Relaxed structures from a DFT study of these cases:
- H2 adsorbed on a full inhibitor layer of ethanethiol (bound by EtSH → C2H5S* + ½ H2; 6.3 per nm²) on bare Ru(0001)
- the reaction C2H5S* + H2 → EtSH + H* at a full inhibitor layer of ethanethiol (bound by EtSH → C2H5S* + ½ H2; 6.3 per nm²) on bare Ru(0001)

They can include metastable forms and reference structures, such as a clean host or a free molecule. Learned potentials proposed many of the starting structures, and made any amorphous part.

A slab (C18H46Ru100S9), relaxed in r2SCAN+rVV10 with the first 50 atoms held:
173
Lattice="13.485 0 0 -6.7425 11.6784 0 0 0 27.5" pbc="T T F"
Ru 0 1.557 6
Ru 2.697 1.557 6
Ru 5.394 1.557 6
Ru 8.091 1.557 6
Ru 10.788 1.557 6
Ru -1.348 3.893 6
Ru 1.348 3.893 6
Ru 4.045 3.893 6
Ru 6.742 3.893 6
Ru 9.44 3.893 6
Ru -2.697 6.228 6
Ru 0 6.228 6
Ru 2.697 6.228 6
Ru 5.394 6.228 6
Ru 8.091 6.228 6
Ru -4.045 8.564 6
Ru -1.348 8.564 6
Ru 1.348 8.564 6
Ru 4.045 8.564 6
Ru 6.742 8.564 6
Ru -5.394 10.9 6
Ru -2.697 10.9 6
Ru 0 10.9 6
Ru 2.697 10.9 6
Ru 5.394 10.9 6
Ru 1.348 0.779 8.126
Ru 4.045 0.779 8.126
Ru 6.742 0.779 8.126
Ru 9.44 0.779 8.126
Ru 12.136 0.779 8.126
Ru 0 3.114 8.126
Ru 2.697 3.114 8.126
Ru 5.394 3.114 8.126
Ru 8.091 3.114 8.126
Ru 10.788 3.114 8.126
Ru -1.348 5.45 8.126
Ru 1.348 5.45 8.126
Ru 4.045 5.45 8.126
Ru 6.742 5.45 8.126
Ru 9.44 5.45 8.126
Ru -2.697 7.786 8.126
Ru 0 7.786 8.126
Ru 2.697 7.786 8.126
Ru 5.394 7.786 8.126
Ru 8.091 7.786 8.126
Ru -4.045 10.121 8.126
Ru -1.348 10.121 8.126
Ru 1.348 10.121 8.126
Ru 4.045 10.121 8.126
Ru 6.742 10.121 8.126
Ru -0.01 1.558 10.237
Ru 2.682 1.563 10.242
Ru 5.392 1.569 10.245
Ru 8.099 1.56 10.231
Ru -1.347 3.897 10.239
Ru 6.748 3.893 10.228
Ru -0.001 6.225 10.229
Ru 2.702 6.226 10.247
Ru 5.384 6.233 10.244
Ru 8.096 6.223 10.249
Ru -1.361 8.567 10.24
Ru 1.35 8.565 10.245
Ru 4.041 8.565 10.249
Ru 6.734 8.567 10.235
Ru -5.407 10.91 10.24
Ru -2.69 10.892 10.242
Ru -0.008 10.896 10.229
Ru 10.785 1.54 10.258
Ru 1.358 3.885 10.251
Ru 4.048 3.893 10.255
Ru 9.439 3.894 10.256
Ru -2.696 6.231 10.253
Ru -4.039 8.561 10.254
Ru 2.697 10.905 10.261
Ru 5.385 10.905 10.253
Ru 1.383 0.751 12.319
Ru 4.02 0.808 12.297
Ru 6.741 0.774 12.285
Ru 9.436 0.81 12.303
Ru -0.016 3.082 12.314
Ru 2.713 3.143 12.347
Ru 5.422 3.102 12.324
Ru 8.152 3.079 12.323
Ru 10.787 3.116 12.283
Ru -1.334 5.436 12.304
Ru 1.359 5.447 12.298
Ru 4.026 5.442 12.335
Ru 6.753 5.447 12.298
Ru 9.46 5.484 12.338
Ru -2.72 7.782 12.342
Ru -0.006 7.77 12.29
Ru 2.702 7.806 12.326
Ru 5.399 7.769 12.316
Ru 8.088 7.79 12.298
Ru -4.05 10.133 12.31
Ru -1.371 10.105 12.31
Ru 1.323 10.119 12.302
Ru 6.733 10.129 12.299
Ru 12.147 0.817 12.386
Ru 3.992 10.099 12.386
H 4.051 11.667 13.345
S 6.857 3.921 13.991
S 0.009 6.256 14.02
S 6.706 8.636 14.024
S -0.13 10.971 14.016
S 2.741 0.015 14.12
S -0.759 2.068 14.291
S 3.579 4.16 14.287
S -3.227 6.558 14.312
S 3.429 8.805 14.313
H 10.47 3.218 14.356
C 11.213 2.795 15.072
H 10.099 0.969 15.318
H -4.357 8.4 15.339
H 1.261 9.138 15.301
H 1.474 4.36 15.413
H 8.147 6.932 15.382
H 2.25 10.593 15.408
H 2.399 5.874 15.463
H 0.885 0.244 15.6
H 5.379 0.451 15.641
H 1.88 1.7 15.563
H -1.909 3.649 15.64
C 2.454 4.795 15.601
C 9.142 7.333 15.559
C 2.252 9.512 15.55
C 1.908 0.614 15.667
H -0.915 7.558 15.734
H 5.622 9.839 15.739
C 6.895 4.257 15.798
C -0.183 6.756 15.795
C 6.384 9.059 15.804
C -0.627 11.333 15.758
C 10.521 1.765 15.939
H 6.139 5.03 15.945
H -1.991 9.673 15.875
H 7.886 4.677 15.986
H 0.786 7.173 16.074
H 5.079 7.384 16.153
H 7.314 9.499 16.17
H 7.002 0.054 16.254
H 7.348 2.237 16.38
H 5.622 2.627 16.37
H 9.707 2.228 16.503
H -1.657 5.374 16.504
C -1.194 10.127 16.471
H 11.223 1.315 16.646
C 6.616 3.012 16.606
C 5.924 7.879 16.635
H 0.003 4.79 16.714
C -0.638 5.67 16.743
H -0.423 9.379 16.653
H 6.721 7.151 16.781
C 2.604 0.165 16.931
H 3.611 0.579 17.003
C 2.999 4.427 16.968
C -3.865 7.06 16.972
C 2.669 9.135 16.959
H -4.064 10.755 16.983
H 3.089 3.344 17.083
H 3.988 4.863 17.129
H -2.867 7.469 17.144
H 2.753 8.052 17.079
H 9.655 5.99 17.189
H 3.633 9.574 17.219
H -1.607 10.422 17.439
H 5.603 8.223 17.622
H 6.66 3.233 17.677
H 8.942 7.526 17.694
H 1.93 9.5 17.68
H 2.035 0.509 17.801
H 2.337 4.797 17.756
H -0.632 6.058 17.767

A slab (C20H50Ru100S10), relaxed in r2SCAN+rVV10 with the first 50 atoms held:
180
Lattice="13.485 0 0 -6.7425 11.6784 0 0 0 27.5" pbc="T T F"
Ru 0 1.557 6
Ru 2.697 1.557 6
Ru 5.394 1.557 6
Ru 8.091 1.557 6
Ru 10.788 1.557 6
Ru -1.349 3.893 6
Ru 1.348 3.893 6
Ru 4.045 3.893 6
Ru 6.742 3.893 6
Ru 9.439 3.893 6
Ru -2.697 6.229 6
Ru 0 6.229 6
Ru 2.697 6.229 6
Ru 5.394 6.229 6
Ru 8.091 6.229 6
Ru -4.046 8.564 6
Ru -1.349 8.564 6
Ru 1.348 8.564 6
Ru 4.045 8.564 6
Ru 6.742 8.564 6
Ru -5.394 10.9 6
Ru -2.697 10.9 6
Ru 0 10.9 6
Ru 2.697 10.9 6
Ru 5.394 10.9 6
Ru 1.348 0.779 8.126
Ru 4.045 0.779 8.126
Ru 6.742 0.779 8.126
Ru 9.439 0.779 8.126
Ru 12.136 0.779 8.126
Ru 0 3.114 8.126
Ru 2.697 3.114 8.126
Ru 5.394 3.114 8.126
Ru 8.091 3.114 8.126
Ru 10.788 3.114 8.126
Ru -1.349 5.45 8.126
Ru 1.348 5.45 8.126
Ru 4.045 5.45 8.126
Ru 6.742 5.45 8.126
Ru 9.439 5.45 8.126
Ru -2.697 7.786 8.126
Ru 0 7.786 8.126
Ru 2.697 7.786 8.126
Ru 5.394 7.786 8.126
Ru 8.091 7.786 8.126
Ru -4.046 10.121 8.126
Ru -1.349 10.121 8.126
Ru 1.348 10.121 8.126
Ru 4.045 10.121 8.126
Ru 6.742 10.121 8.126
Ru -0.008 1.556 10.238
Ru 2.698 1.555 10.244
Ru 5.381 1.566 10.247
Ru 8.092 1.556 10.242
Ru 10.789 1.559 10.246
Ru -1.364 3.9 10.25
Ru 1.353 3.892 10.242
Ru 6.736 3.893 10.238
Ru -0.006 6.227 10.234
Ru 2.699 6.225 10.245
Ru 5.382 6.235 10.247
Ru 8.095 6.228 10.248
Ru -4.045 8.563 10.245
Ru -1.36 8.573 10.24
Ru 1.351 8.562 10.244
Ru 4.045 8.563 10.249
Ru 6.736 8.563 10.235
Ru -5.392 10.899 10.245
Ru -2.698 10.9 10.249
Ru -0.007 10.9 10.234
Ru 2.697 10.893 10.239
Ru 5.379 10.91 10.246
Ru 4.047 3.892 10.251
Ru 9.44 3.895 10.25
Ru -2.698 6.228 10.252
Ru 1.355 0.778 12.297
Ru 4.014 0.775 12.332
Ru 6.737 0.777 12.292
Ru 9.455 0.794 12.306
Ru 12.141 0.77 12.327
Ru -0.001 3.117 12.29
Ru 2.718 3.141 12.325
Ru 5.407 3.103 12.327
Ru 8.102 3.111 12.298
Ru 10.749 3.121 12.339
Ru -1.344 5.435 12.322
Ru 1.355 5.449 12.295
Ru 4.017 5.444 12.335
Ru 6.742 5.445 12.297
Ru 9.462 5.489 12.342
Ru -2.722 7.788 12.325
Ru -0.004 7.783 12.29
Ru 2.716 7.812 12.328
Ru 5.399 7.77 12.318
Ru 8.094 7.789 12.299
Ru -1.344 10.108 12.317
Ru 1.35 10.12 12.298
Ru 4.012 10.113 12.328
Ru 6.734 10.12 12.293
Ru -4.028 10.151 12.326
S 0.001 1.629 14.019
S 6.762 3.947 14.034
S 0.004 6.284 14.016
S 6.724 8.623 14.02
S -0.022 10.96 14.021
S 10.251 1.775 14.243
S 3.503 4.172 14.283
S -3.231 6.59 14.295
S 3.482 8.861 14.287
S -3.281 11.21 14.29
H 8.096 2.185 15.244
H 1.354 4.431 15.307
H -4.381 8.423 15.3
H 1.337 9.11 15.319
H -5.424 11.478 15.336
H 2.295 1.273 15.432
H 8.168 6.925 15.411
H 2.294 10.591 15.429
H 2.34 5.893 15.458
C 2.307 0.191 15.567
C 9.105 2.111 15.643
C 2.342 4.808 15.563
C 9.152 7.364 15.553
C 2.319 9.51 15.56
H 5.613 0.425 15.749
H -1.088 2.846 15.702
H 9.55 4.212 15.737
H 5.623 5.103 15.73
H -1.015 7.502 15.738
C -0.371 2.031 15.793
C 6.412 4.356 15.807
C -0.283 6.698 15.799
C 6.402 9.008 15.808
H 5.645 9.79 15.754
C -0.377 11.318 15.807
H 11.73 0.406 16.067
H 5.072 7.352 16.132
H -1.719 9.664 16.078
H 7.287 0.057 16.214
H 0.561 2.422 16.207
H 5.131 2.673 16.171
H 7.321 4.832 16.178
H -1.676 5.112 16.161
H 0.663 7.101 16.165
H 7.332 9.435 16.19
H 9.177 1.215 16.27
C 9.539 3.345 16.403
C 12.56 0.876 16.599
C 5.982 3.17 16.641
C -0.792 5.543 16.63
C 5.928 7.821 16.619
C -0.871 10.122 16.59
H -0.093 9.373 16.726
H 13.316 0.119 16.805
H 6.782 2.445 16.773
H 10.545 3.219 16.809
H -0.044 4.764 16.756
H 6.71 7.076 16.752
H 2.847 3.294 17.037
C 2.776 4.382 16.952
C -3.818 7.157 16.965
C 2.767 9.129 16.958
C -3.985 11.489 16.964
H -2.839 7.619 17.107
H 2.846 8.045 17.076
H -3.911 10.405 17.084
H 3.732 0.241 17.201
H 8.869 3.546 17.244
H 3.75 4.801 17.209
H 9.753 6.099 17.218
H 3.741 9.562 17.194
H 12.188 1.247 17.56
H 5.673 3.512 17.634
H -1.074 5.903 17.624
H 5.616 8.156 17.613
H -1.202 10.443 17.582
H 2.042 0.186 17.704
H 2.057 4.734 17.699
H 8.978 7.62 17.68
H 2.051 9.5 17.697

A slab (C18H46Ru100S9), relaxed in r2SCAN+rVV10 with the first 50 atoms held:
173
Lattice="13.485 0 0 -6.7425 11.6784 0 0 0 27.5" pbc="T T F"
Ru 0 1.557 6
Ru 2.697 1.557 6
Ru 5.394 1.557 6
Ru 8.091 1.557 6
Ru 10.788 1.557 6
Ru -1.349 3.893 6
Ru 1.348 3.893 6
Ru 4.045 3.893 6
Ru 6.742 3.893 6
Ru 9.439 3.893 6
Ru -2.697 6.229 6
Ru 0 6.229 6
Ru 2.697 6.229 6
Ru 5.394 6.229 6
Ru 8.091 6.229 6
Ru -4.046 8.564 6
Ru -1.349 8.564 6
Ru 1.348 8.564 6
Ru 4.045 8.564 6
Ru 6.742 8.564 6
Ru -5.394 10.9 6
Ru -2.697 10.9 6
Ru 0 10.9 6
Ru 2.697 10.9 6
Ru 5.394 10.9 6
Ru 1.348 0.779 8.126
Ru 4.045 0.779 8.126
Ru 6.742 0.779 8.126
Ru 9.439 0.779 8.126
Ru 12.136 0.779 8.126
Ru 0 3.114 8.126
Ru 2.697 3.114 8.126
Ru 5.394 3.114 8.126
Ru 8.091 3.114 8.126
Ru 10.788 3.114 8.126
Ru -1.349 5.45 8.126
Ru 1.348 5.45 8.126
Ru 4.045 5.45 8.126
Ru 6.742 5.45 8.126
Ru 9.439 5.45 8.126
Ru -2.697 7.786 8.126
Ru 0 7.786 8.126
Ru 2.697 7.786 8.126
Ru 5.394 7.786 8.126
Ru 8.091 7.786 8.126
Ru -4.046 10.121 8.126
Ru -1.349 10.121 8.126
Ru 1.348 10.121 8.126
Ru 4.045 10.121 8.126
Ru 6.742 10.121 8.126
Ru -0.01 1.559 10.238
Ru 2.696 1.559 10.247
Ru 5.383 1.562 10.246
Ru 8.085 1.56 10.25
Ru 10.789 1.557 10.246
Ru 1.354 3.893 10.227
Ru 4.043 3.889 10.243
Ru 6.733 3.893 10.239
Ru -0.001 6.23 10.24
Ru 2.7 6.228 10.237
Ru -4.038 8.558 10.242
Ru -1.353 8.568 10.243
Ru 4.048 8.564 10.249
Ru 6.741 8.565 10.224
Ru -5.387 10.9 10.242
Ru -2.697 10.9 10.247
Ru -0.007 10.899 10.236
Ru 2.701 10.892 10.235
Ru 5.384 10.911 10.238
Ru -1.355 3.907 10.265
Ru 9.431 3.893 10.25
Ru -2.691 6.229 10.26
Ru 5.388 6.231 10.253
Ru 8.091 6.224 10.254
Ru 1.349 8.554 10.256
Ru 1.351 0.778 12.298
Ru 3.997 0.802 12.343
Ru 6.729 0.78 12.299
Ru 9.446 0.792 12.303
Ru 12.137 0.776 12.322
Ru 0.009 3.126 12.289
Ru 5.348 3.103 12.334
Ru 8.092 3.106 12.304
Ru 10.738 3.116 12.331
Ru 2.734 3.154 12.285
Ru -1.334 5.429 12.335
Ru 1.387 5.43 12.31
Ru 3.979 5.424 12.307
Ru 9.461 5.477 12.335
Ru -2.706 7.779 12.326
Ru 0.026 7.761 12.326
Ru 2.723 7.815 12.334
Ru 8.111 7.783 12.295
Ru -4.023 10.145 12.319
Ru -1.342 10.098 12.311
Ru 1.353 10.122 12.299
Ru 4.023 10.123 12.316
Ru 6.747 10.13 12.284
Ru 6.742 5.418 12.356
Ru 5.419 7.809 12.366
H 5.312 6.261 13.291
S -0.032 1.642 14.023
S 6.825 8.663 14.023
S -0.027 10.928 14.012
S 6.597 3.895 14.091
S 0.303 6.29 14.14
S -3.076 6.479 14.237
S 10.092 1.84 14.258
S 3.546 8.937 14.284
S -3.308 11.213 14.276
H 7.888 2.027 15.275
H 2.261 6.959 15.333
H 2.427 10.78 15.319
H -5.475 11.362 15.309
H 4.423 2.444 15.402
H 2.216 4.436 15.387
H 4.886 4.934 15.376
H -4.186 8.268 15.364
H 1.478 9.292 15.424
H 2.212 1.16 15.549
H 8.395 6.75 15.497
C 2.247 0.071 15.584
H 8.99 4.27 15.615
C 1.377 6.402 15.65
C -4.105 7.204 15.59
C 2.467 9.718 15.56
C 8.906 2.122 15.651
H -1.17 2.832 15.708
C 5.643 4.198 15.657
H -1.827 9.32 15.686
C -0.461 2.007 15.792
C 6.497 8.892 15.829
H 5.765 9.699 15.844
C -0.445 10.957 15.816
H 5.542 0.06 15.885
H 11.66 0.347 15.931
H 5.095 7.273 15.999
H 0.46 2.371 16.248
C 5.03 2.918 16.18
C 1.729 5.026 16.17
H -0.226 8.838 16.24
H 9.115 1.29 16.332
C 9.162 3.454 16.319
H 7.436 9.249 16.257
C -0.977 9.626 16.298
H 0.458 11.277 16.338
H 6.341 4.646 16.367
H 0.817 6.981 16.388
C 12.442 0.819 16.53
H 5.802 2.211 16.49
H 0.835 4.494 16.499
H 6.73 6.861 16.542
C 5.979 7.649 16.515
H 10.197 3.525 16.665
H 13.203 0.075 16.761
C -3.469 6.951 16.943
C -4.041 11.249 16.943
H 4.395 3.131 17.045
H 2.411 5.111 17.022
H -2.464 7.372 16.988
C 2.989 9.47 16.962
H -3.933 10.162 16.956
H 3.971 9.922 17.115
H 3.664 0.002 17.226
H 8.506 3.587 17.186
H -3.396 5.884 17.155
H 3.07 8.403 17.178
H -1.303 9.711 17.339
H 11.999 1.153 17.474
H 5.703 7.887 17.547
H -4.068 7.415 17.733
H 2.304 9.909 17.695
H -4.769 11.528 17.711

A slab (C18H46Ru100S9), relaxed in r2SCAN+rVV10 with the first 50 atoms held:
173
Lattice="13.485 0 0 -6.7425 11.6784 0 0 0 27.5" pbc="T T F"
Ru 0 1.557 6
Ru 2.697 1.557 6
Ru 5.394 1.557 6
Ru 8.091 1.557 6
Ru 10.788 1.557 6
Ru -1.348 3.893 6
Ru 1.348 3.893 6
Ru 4.045 3.893 6
Ru 6.742 3.893 6
Ru 9.44 3.893 6
Ru -2.697 6.228 6
Ru 0 6.228 6
Ru 2.697 6.228 6
Ru 5.394 6.228 6
Ru 8.091 6.228 6
Ru -4.045 8.564 6
Ru -1.348 8.564 6
Ru 1.348 8.564 6
Ru 4.045 8.564 6
Ru 6.742 8.564 6
Ru -5.394 10.9 6
Ru -2.697 10.9 6
Ru 0 10.9 6
Ru 2.697 10.9 6
Ru 5.394 10.9 6
Ru 1.348 0.779 8.126
Ru 4.045 0.779 8.126
Ru 6.742 0.779 8.126
Ru 9.44 0.779 8.126
Ru 12.136 0.779 8.126
Ru 0 3.114 8.126
Ru 2.697 3.114 8.126
Ru 5.394 3.114 8.126
Ru 8.091 3.114 8.126
Ru 10.788 3.114 8.126
Ru -1.348 5.45 8.126
Ru 1.348 5.45 8.126
Ru 4.045 5.45 8.126
Ru 6.742 5.45 8.126
Ru 9.44 5.45 8.126
Ru -2.697 7.786 8.126
Ru 0 7.786 8.126
Ru 2.697 7.786 8.126
Ru 5.394 7.786 8.126
Ru 8.091 7.786 8.126
Ru -4.045 10.121 8.126
Ru -1.348 10.121 8.126
Ru 1.348 10.121 8.126
Ru 4.045 10.121 8.126
Ru 6.742 10.121 8.126
Ru 10.793 1.548 10.238
Ru -0.007 1.555 10.233
Ru 5.384 1.561 10.244
Ru 8.079 1.564 10.236
Ru 1.363 3.895 10.245
Ru 6.734 3.896 10.239
Ru 9.427 3.904 10.243
Ru 0.002 6.231 10.222
Ru 5.397 6.228 10.242
Ru -4.044 8.562 10.248
Ru -1.36 8.57 10.238
Ru 6.74 8.56 10.231
Ru -0.005 10.9 10.236
Ru 2.704 10.891 10.246
Ru 5.383 10.903 10.239
Ru 2.694 1.556 10.25
Ru -1.347 3.907 10.254
Ru 4.047 3.879 10.252
Ru -2.697 6.23 10.258
Ru 2.702 6.222 10.253
Ru 8.094 6.219 10.263
Ru 1.351 8.558 10.251
Ru 4.047 8.564 10.251
Ru -5.392 10.9 10.251
Ru -2.699 10.901 10.251
Ru 1.336 0.78 12.307
Ru 3.995 0.803 12.339
Ru 6.722 0.793 12.299
Ru 9.446 0.791 12.303
Ru 12.125 0.766 12.307
Ru -0.006 3.109 12.29
Ru 2.731 3.118 12.304
Ru 5.402 3.123 12.34
Ru 8.122 3.096 12.312
Ru 10.777 3.138 12.299
Ru -1.328 5.435 12.323
Ru 4.052 5.448 12.286
Ru 6.721 5.405 12.342
Ru -2.714 7.785 12.328
Ru 0.008 7.796 12.295
Ru 2.725 7.819 12.338
Ru 5.402 7.762 12.313
Ru 8.098 7.783 12.302
Ru -1.347 10.107 12.311
Ru 1.345 10.129 12.301
Ru 4.019 10.121 12.337
Ru 6.731 10.112 12.294
Ru -4.032 10.151 12.327
Ru 1.394 5.436 12.363
Ru 9.461 5.487 12.36
H 2.666 4.665 13.39
S -0.162 1.644 14.044
S 0.091 6.295 14.001
S 6.742 8.596 14.017
S -0.059 10.968 14.019
S 9.43 2.296 14.07
S 6.154 4.166 14.298
S -3.15 6.555 14.294
S 3.496 8.898 14.303
S -3.383 11.254 14.292
H 3.546 2.913 15.036
H 4.11 5.363 14.979
H -4.285 8.395 15.308
H -5.567 11.359 15.306
H 1.377 9.218 15.37
H 2.33 10.704 15.358
H 2.06 1.194 15.52
C 4.775 4.633 15.453
H 8.302 6.881 15.512
C 2.139 0.109 15.579
H 11.283 0.245 15.579
H 11.897 2.736 15.571
C -4.202 7.344 15.583
C 2.364 9.633 15.558
C -0.869 1.931 15.733
H 7.685 2.191 15.672
H 5.541 0.323 15.8
C 8.758 2.354 15.789
H 1.126 4.311 15.836
C 0.548 6.381 15.778
H 1.545 6.828 15.782
C 6.459 8.924 15.818
H 5.713 9.716 15.799
C -0.45 11.21 15.817
C 4.037 3.388 15.893
H 8.609 4.493 15.853
H -1.755 9.503 15.871
H -0.167 7.067 16.235
H 5.04 7.357 16.153
H 7.402 9.32 16.201
C 11.971 0.689 16.304
H 9.212 1.514 16.32
H 4.729 2.657 16.321
H 5.27 5.118 16.296
H 0.464 11.588 16.278
H -0.05 2.296 16.354
C 9.057 3.687 16.437
H -0.512 4.63 16.424
C 0.51 5.009 16.408
H 10.132 3.869 16.496
C -0.966 9.95 16.478
H 3.281 3.63 16.647
H 6.692 6.915 16.614
C 5.964 7.726 16.595
H -0.173 9.216 16.616
H 5.981 11.623 16.567
C -3.581 7.168 16.956
H -2.595 7.634 17.004
C 2.842 9.338 16.967
H -3.998 10.257 16.999
C -4.146 11.339 16.954
H 3.537 0.138 17.235
H 11.418 0.94 17.215
H -3.469 6.115 17.215
H 2.908 8.265 17.156
H 3.827 9.771 17.155
H 8.643 3.714 17.449
H 0.883 5.048 17.436
H -1.377 10.186 17.463
H 5.759 8.02 17.629
H -4.212 7.638 17.718
H 2.145 9.766 17.695
H -4.897 11.611 17.704
